Relaxed structures from a DFT study of an N dangling bond (backed by three Ga) near the interface of SiO2 on the polar faces of GaN

They can include metastable forms and reference structures, such as a clean host or a free molecule. Learned potentials proposed many of the starting structures, and made any amorphous part.

A reaction's end (Ga79H7N75O73Si33, charge +1), relaxed in r2SCAN:
267
Lattice="11.4786 0 0 -0.4415 11.4701 0 0.483 -0.349 25.1699" pbc="T T T"
N 2.281 8.848 0.399
N 8.445 7.206 0.508
N 4.58 11.123 0.598
N 9.368 4.189 0.683
N 6.235 4.885 0.731
N 3.206 5.736 0.692
N 0.104 6.495 0.682
N 5.399 8.013 0.682
N 1.873 0.468 0.831
N 0.993 3.476 0.837
N 10.697 9.567 0.813
N 7.708 10.358 0.836
N 10.3 1.191 0.899
N 7.185 1.93 0.891
N 4.098 2.726 0.956
Ga 4.081 9.358 1.226
Ga 7.997 5.434 1.271
Ga 1.877 7.053 1.272
Ga 10.225 7.747 1.261
Ga 7.185 8.555 1.333
Ga 1.005 10.107 1.323
Ga 6.748 0.121 1.393
Ga 3.705 0.89 1.356
Ga 8.962 2.434 1.438
Ga 2.752 3.994 1.431
Ga 11.1 4.734 1.375
Ga 4.987 6.203 1.37
Ga 0.546 1.707 1.504
Ga 5.867 3.189 1.522
Ga 9.436 10.896 1.501
N 8.046 5.497 3.25
N 1.883 7.05 3.232
N 10.24 7.776 3.233
N 4.076 9.32 3.209
N 6.739 0.122 3.343
N 3.664 0.893 3.326
N 11.134 4.73 3.312
N 4.971 6.257 3.303
N 7.177 8.539 3.277
N 1.01 10.072 3.269
N 0.57 1.68 3.415
N 8.94 2.441 3.383
N 5.855 3.194 3.431
N 2.752 3.981 3.357
N 9.405 10.847 3.415
Ga 0.106 6.527 3.913
Ga 8.492 7.261 3.94
Ga 5.401 8.049 3.926
Ga 2.336 8.82 3.932
Ga 1.9 0.381 3.972
Ga 10.275 1.173 4.032
Ga 7.178 1.904 4.014
Ga 4.071 2.683 4.005
Ga 0.989 3.476 4
Ga 9.359 4.242 3.969
Ga 6.301 4.998 3.984
Ga 3.204 5.77 3.95
Ga 10.729 9.543 3.951
Ga 7.622 10.317 3.98
Ga 4.531 11.084 3.965
N 1.884 0.378 5.917
N 7.164 1.913 5.944
N 4.066 2.692 5.948
N 0.987 3.461 5.925
N 9.362 4.243 5.911
N 6.294 5.001 5.924
N 3.218 5.762 5.888
N 0.118 6.521 5.872
N 8.496 7.275 5.896
N 5.414 8.048 5.89
N 2.34 8.826 5.885
N 10.739 9.554 5.896
N 7.625 10.321 5.927
N 4.535 11.087 5.921
N 10.276 1.161 5.97
Ga 8.929 2.45 6.545
Ga 11.138 4.729 6.537
Ga 1.898 7.037 6.509
Ga 10.26 7.789 6.542
Ga 6.745 0.126 6.575
Ga 3.641 0.891 6.562
Ga 0.585 1.67 6.573
Ga 5.848 3.214 6.561
Ga 2.74 3.993 6.561
Ga 8.043 5.507 6.596
Ga 4.974 6.27 6.577
Ga 7.178 8.544 6.575
Ga 4.102 9.309 6.577
Ga 1.006 10.078 6.581
Ga 9.405 10.816 6.553
N 1.924 7.04 8.432
N 6.757 0.131 8.527
N 3.636 0.895 8.509
N 0.601 1.662 8.524
N 8.914 2.447 8.467
N 5.837 3.222 8.503
N 2.712 4.005 8.498
N 11.135 4.709 8.475
N 4.982 6.267 8.535
N 10.257 7.792 8.49
N 7.19 8.55 8.535
N 4.12 9.309 8.546
N 9.429 10.804 8.497
N 8.026 5.502 8.555
N 1.01 10.085 8.553
Ga 10.262 1.167 9.023
Ga 0.154 6.515 9.004
Ga 7.157 1.942 9.138
Ga 4.043 2.722 9.07
Ga 9.366 4.214 9.135
Ga 4.538 11.125 9.134
Ga 1.901 0.39 9.236
Ga 0.97 3.453 9.193
Ga 6.258 4.978 9.243
Ga 3.208 5.767 9.185
Ga 8.505 7.277 9.203
Ga 5.454 8.021 9.212
Ga 2.329 8.789 9.151
Ga 10.741 9.536 9.215
Ga 7.668 10.334 9.173
N 10.228 1.178 10.898
N 0.224 6.517 10.866
N 3.982 2.754 10.952
N 7.121 1.95 11.084
N 9.352 4.2 11.072
N 3.223 5.76 11.107
N 2.369 8.794 11.099
N 7.736 10.36 11.118
N 4.53 11.145 11.115
N 0.897 3.424 11.213
N 8.506 7.264 11.176
N 5.482 8.046 11.23
N 1.924 0.399 11.29
N 6.213 4.949 11.252
N 10.788 9.481 11.252
Ga 4.125 9.335 11.493
Ga 11.103 4.838 11.605
Ga 6.796 0.154 11.706
Ga 3.743 1.043 11.746
Ga 0.428 1.566 11.714
Ga 8.917 2.41 11.672
Ga 5.716 3.115 11.73
Ga 10.347 7.588 11.674
Ga 9.533 10.901 11.684
Ga 2.714 3.993 11.8
Ga 8.012 5.444 11.771
Ga 1.891 6.993 11.794
Ga 7.27 8.611 11.891
Ga 1.091 10.028 11.929
Ga 4.914 6.261 11.961
O 10.629 6.042 13.052
O 10.963 0.325 13.189
O 4.882 2.047 13.212
H 2.728 3.932 13.325
H 1.676 6.929 13.303
O 6.65 -0.167 13.447
O 8.937 1.987 13.436
O 8.176 5.311 13.563
O 7.416 8.934 13.684
O 1.465 9.764 13.678
O 4.824 6.366 13.788
Si 9.603 5.58 14.238
Si 9.827 0.927 14.257
Si 7.083 10.353 14.404
Si 4.969 2.429 14.814
O 8.506 11.117 14.756
O 6.069 3.641 14.875
O 3.198 8.086 14.896
Si 2.398 9.491 14.947
O 10.138 4.247 14.953
O 3.544 10.654 14.963
Si 3.959 6.675 15.117
O 2.838 5.497 15.323
O 9.634 6.832 15.267
O 3.526 2.919 15.354
O 10.591 1.681 15.468
O 5.45 1.202 15.74
O 0.991 3.511 15.653
O 6.109 10.232 15.71
Si 10.906 3.21 15.919
Si 2.499 4.034 15.923
O 7.384 5.839 16.041
Si 4.75 11.084 15.965
Si 6.79 4.311 16.165
O 1.557 9.528 16.321
Si 8.532 6.948 16.429
O 4.813 6.79 16.537
O 7.918 3.29 16.703
O 8.195 8.525 16.653
O 10.513 9.869 16.865
O 5.639 4.442 17.309
O 10.376 3.366 17.462
O 2.592 4.134 17.515
Si 0.506 9.597 17.514
Si 9.027 9.65 17.485
O 4.249 10.813 17.481
O 8.12 10.976 17.679
Si 5.291 5.938 17.854
O 9.14 6.48 17.858
Si 8.848 3.206 18.036
O 0.52 8.189 18.356
O 0.931 10.806 18.528
O 6.623 6.427 18.703
O 8.62 1.824 18.824
Si 2.752 4.879 18.916
O 4.068 5.832 18.907
Si 4.902 -0.143 18.995
Si 8.03 0.333 18.983
Si 8.164 5.968 19.047
O 9.374 9.191 19.013
O 6.438 0.319 19.134
O 8.383 4.363 19.085
O 1.464 5.818 19.242
O 3.994 1.176 19.259
Si 1.031 7.323 19.616
O 2.907 3.671 19.958
O 4.067 10.078 19.992
Si 1.206 -0.131 20.055
O 1.655 1.406 20.287
Si 3.132 2.112 20.272
O 2.317 8.053 20.273
O 8.157 11.09 20.335
O 8.681 6.603 20.441
Si 9.433 10.11 20.353
O 10.713 11.087 20.489
O 11.339 7.218 20.797
Si 2.92 9.415 20.916
O 1.701 10.465 21.049
Si 9.788 7.379 21.311
O 9.478 8.958 21.481
O 3.969 2.199 21.651
O 5.334 0.033 22.338
O 3.286 8.95 22.45
H 0.896 7.75 22.452
Si 4.825 1.48 22.793
O 9.694 6.769 22.843
O 1.169 7.657 23.39
O 5.724 8.973 23.416
O 4.92 4.495 23.475
O 11.047 4.516 23.478
O 2.333 5.096 23.496
O 6.036 2.241 23.568
O 9.729 2.195 23.62
O 8.354 4.418 23.612
O 6.97 6.565 23.641
O 1.096 1.183 23.713
O 7.802 -0.242 23.787
O 4.262 6.937 23.792
O 8.311 8.631 23.821
Si 2.413 8.769 23.8
O 1.658 10.204 23.844
O 9.92 10.628 23.823
Ga 5.614 10.719 23.782
O 3.679 1.056 23.933
Si 8.524 7.047 23.942
Si 9.758 3.736 24.034
Ga 6.594 4.003 23.956
Ga 0.737 5.76 23.974
Ga 10.834 0.88 24.099
Si 3.781 5.398 24.072
Si 5.739 7.567 24.083
Si 2.3 0.297 24.246
Si 8.444 10.163 24.239
H 7.644 1.547 25.034
H 1.478 3.044 24.985
H 11.099 9.369 24.972
H 4.662 2.395 25.111

A reaction's end (Ga79H7N75O73Si33, charge +1), relaxed in r2SCAN:
267
Lattice="11.4786 0 0 -0.4415 11.4701 0 0.483 -0.349 25.1699" pbc="T T T"
N 2.287 8.847 0.427
N 8.448 7.186 0.498
N 4.574 11.106 0.599
N 9.366 4.163 0.682
N 6.236 4.87 0.735
N 3.209 5.727 0.699
N 0.106 6.47 0.699
N 5.398 7.999 0.685
N 1.865 0.45 0.822
N 10.283 1.151 0.843
N 0.988 3.451 0.827
N 10.691 9.546 0.819
N 7.703 10.339 0.825
N 7.175 1.911 0.888
N 4.089 2.713 0.951
Ga 4.057 9.335 1.227
Ga 7.999 5.414 1.272
Ga 1.867 7.051 1.263
Ga 10.241 7.711 1.264
Ga 7.182 8.51 1.339
Ga 1.018 10.078 1.325
Ga 6.727 0.111 1.403
Ga 3.693 0.879 1.352
Ga 8.952 2.416 1.43
Ga 2.744 3.988 1.427
Ga 11.109 4.729 1.355
Ga 4.98 6.187 1.373
Ga 0.544 1.687 1.487
Ga 5.857 3.177 1.522
Ga 9.442 10.863 1.505
N 8.045 5.48 3.249
N 1.884 7.034 3.239
N 10.236 7.76 3.239
N 4.077 9.305 3.215
N 6.737 0.104 3.342
N 3.659 0.877 3.321
N 11.131 4.71 3.306
N 4.972 6.241 3.307
N 7.178 8.522 3.274
N 1.005 10.058 3.275
N 0.559 1.661 3.397
N 8.941 2.418 3.37
N 5.853 3.177 3.43
N 2.749 3.964 3.355
N 9.4 10.831 3.405
Ga 3.2 5.756 3.949
Ga 0.108 6.506 3.907
Ga 8.494 7.243 3.944
Ga 5.397 8.034 3.928
Ga 2.333 8.801 3.933
Ga 1.894 0.365 3.968
Ga 10.272 1.156 4.033
Ga 7.176 1.889 4.012
Ga 4.067 2.668 4.003
Ga 0.984 3.46 3.992
Ga 9.363 4.224 3.962
Ga 6.3 4.982 3.985
Ga 10.729 9.523 3.953
Ga 7.618 10.299 3.982
Ga 4.524 11.066 3.966
N 1.882 0.366 5.913
N 7.164 1.898 5.94
N 4.065 2.676 5.947
N 0.985 3.443 5.918
N 9.36 4.225 5.906
N 6.293 4.985 5.925
N 3.217 5.745 5.889
N 0.115 6.504 5.871
N 8.494 7.259 5.898
N 5.414 8.034 5.892
N 2.339 8.813 5.888
N 10.735 9.54 5.896
N 7.624 10.306 5.926
N 4.533 11.074 5.921
N 10.274 1.145 5.966
Ga 8.928 2.435 6.544
Ga 11.137 4.713 6.533
Ga 1.896 7.021 6.507
Ga 10.26 7.772 6.542
Ga 6.743 0.112 6.576
Ga 3.639 0.877 6.562
Ga 0.583 1.656 6.572
Ga 5.846 3.199 6.56
Ga 2.738 3.977 6.559
Ga 8.043 5.49 6.596
Ga 4.972 6.254 6.577
Ga 7.176 8.528 6.578
Ga 4.101 9.294 6.578
Ga 1.005 10.064 6.58
Ga 9.404 10.801 6.556
N 1.923 7.026 8.43
N 6.757 0.118 8.527
N 3.636 0.882 8.508
N 0.598 1.649 8.522
N 8.914 2.434 8.466
N 5.837 3.208 8.503
N 2.71 3.99 8.496
N 11.134 4.695 8.471
N 4.982 6.253 8.536
N 10.255 7.779 8.49
N 7.19 8.537 8.537
N 4.12 9.296 8.546
N 9.427 10.791 8.498
N 8.026 5.489 8.555
N 1.009 10.073 8.552
Ga 10.261 1.154 9.024
Ga 0.154 6.501 9.002
Ga 7.157 1.929 9.139
Ga 4.042 2.709 9.071
Ga 9.366 4.201 9.135
Ga 2.329 8.775 9.147
Ga 4.538 11.112 9.135
Ga 1.9 0.378 9.235
Ga 0.969 3.439 9.193
Ga 6.258 4.964 9.244
Ga 3.207 5.753 9.183
Ga 8.505 7.264 9.206
Ga 5.453 8.008 9.214
Ga 10.741 9.523 9.215
Ga 7.667 10.321 9.176
N 10.227 1.166 10.898
N 0.222 6.504 10.864
N 3.983 2.743 10.954
N 7.123 1.939 11.085
N 9.353 4.189 11.07
N 3.222 5.748 11.105
N 2.369 8.781 11.092
N 7.737 10.349 11.121
N 4.532 11.133 11.119
N 0.896 3.411 11.211
N 8.506 7.253 11.181
N 5.482 8.035 11.232
N 1.925 0.391 11.283
N 6.214 4.938 11.253
N 10.788 9.47 11.255
Ga 4.123 9.322 11.493
Ga 11.103 4.825 11.605
Ga 6.798 0.144 11.709
Ga 3.744 1.031 11.745
Ga 0.428 1.555 11.718
Ga 8.918 2.4 11.673
Ga 5.718 3.103 11.734
Ga 10.348 7.576 11.675
Ga 9.535 10.892 11.687
Ga 2.713 3.982 11.8
Ga 8.014 5.432 11.776
Ga 1.889 6.982 11.79
Ga 7.269 8.602 11.897
Ga 1.095 10.02 11.919
Ga 4.912 6.249 11.959
O 10.635 6.026 13.054
O 10.975 0.329 13.191
O 4.894 2.042 13.215
H 2.72 3.923 13.325
H 1.673 6.927 13.299
O 8.951 1.991 13.44
O 6.665 -0.158 13.455
O 8.186 5.293 13.566
O 7.415 8.934 13.689
O 1.491 9.783 13.664
O 4.82 6.355 13.784
Si 9.61 5.573 14.245
Si 9.84 0.93 14.262
Si 7.093 10.356 14.41
Si 4.979 2.429 14.818
O 8.523 11.114 14.755
O 6.082 3.638 14.88
O 3.195 8.085 14.881
Si 2.417 9.501 14.936
O 10.145 4.253 14.983
O 3.575 10.651 14.959
Si 3.953 6.674 15.111
O 3.53 2.92 15.339
O 2.833 5.496 15.327
O 9.635 6.84 15.257
O 10.595 1.683 15.479
O 0.996 3.508 15.688
O 6.13 10.246 15.726
O 5.455 1.207 15.754
Si 10.909 3.209 15.945
Si 2.509 4.029 15.931
O 7.388 5.853 16.033
Si 4.764 11.086 15.98
Si 6.796 4.324 16.166
O 1.574 9.563 16.304
Si 8.538 6.959 16.424
O 4.81 6.802 16.525
O 8.21 8.54 16.647
O 7.923 3.315 16.727
O 10.534 9.881 16.86
O 5.641 4.459 17.303
O 10.374 3.357 17.488
O 2.644 4.116 17.519
Si 0.532 9.601 17.503
Si 9.049 9.661 17.474
O 4.254 10.807 17.492
O 8.156 10.994 17.69
Si 5.294 5.956 17.843
O 9.143 6.495 17.855
Si 8.844 3.229 18.066
O 0.559 8.188 18.317
O 0.943 10.81 18.527
O 6.626 6.455 18.679
O 8.587 1.845 18.852
Si 2.78 4.883 18.912
O 4.086 5.849 18.907
Si 4.903 -0.17 19.017
Si 8.035 0.338 18.992
O 9.401 9.19 19.005
O 8.398 4.401 19.113
Si 8.161 6.008 19.051
O 6.448 0.271 19.152
O 1.488 5.813 19.206
O 4.023 1.172 19.278
Si 1.032 7.311 19.595
Si 1.235 -0.113 20.047
O 2.949 3.682 19.963
O 4.047 10.064 20.014
O 1.674 1.426 20.271
Si 3.157 2.121 20.274
O 2.296 8.056 20.273
Si 9.474 10.13 20.315
O 8.183 11.087 20.339
O 8.615 6.711 20.437
O 10.728 11.135 20.483
O 11.268 7.143 20.651
Si 2.895 9.397 20.95
O 1.698 10.484 21.062
Si 9.812 7.384 21.286
O 9.608 9.015 21.499
O 3.97 2.2 21.669
O 5.37 0.036 22.317
O 3.268 8.973 22.492
Si 4.835 1.469 22.791
O 9.683 6.749 22.799
H 10.12 10.125 22.904
O 5.799 8.965 23.435
O 4.927 4.485 23.479
O 11.063 4.569 23.529
O 2.327 5.033 23.539
O 1.122 7.635 23.483
O 6.037 2.23 23.584
O 9.74 2.23 23.571
O 8.36 4.444 23.624
O 6.974 6.57 23.637
O 1.116 1.146 23.658
O 9.852 10.652 23.693
O 7.771 -0.249 23.783
O 4.268 6.918 23.787
O 8.406 8.611 23.787
Si 2.287 8.689 23.776
Ga 5.551 10.701 23.79
O 3.693 0.987 23.922
Ga 0.763 5.883 23.91
Si 8.539 7 23.923
O 1.574 10.168 23.861
Si 9.778 3.772 24.032
Ga 6.596 4 23.962
Ga 10.871 0.973 24.09
Si 3.774 5.38 24.072
Si 5.731 7.55 24.087
Si 2.302 0.245 24.234
Si 8.33 10.112 24.261
H 7.615 1.536 25.033
H 1.494 3.072 24.973
H 11.176 9.27 24.972
H 4.661 2.388 25.106
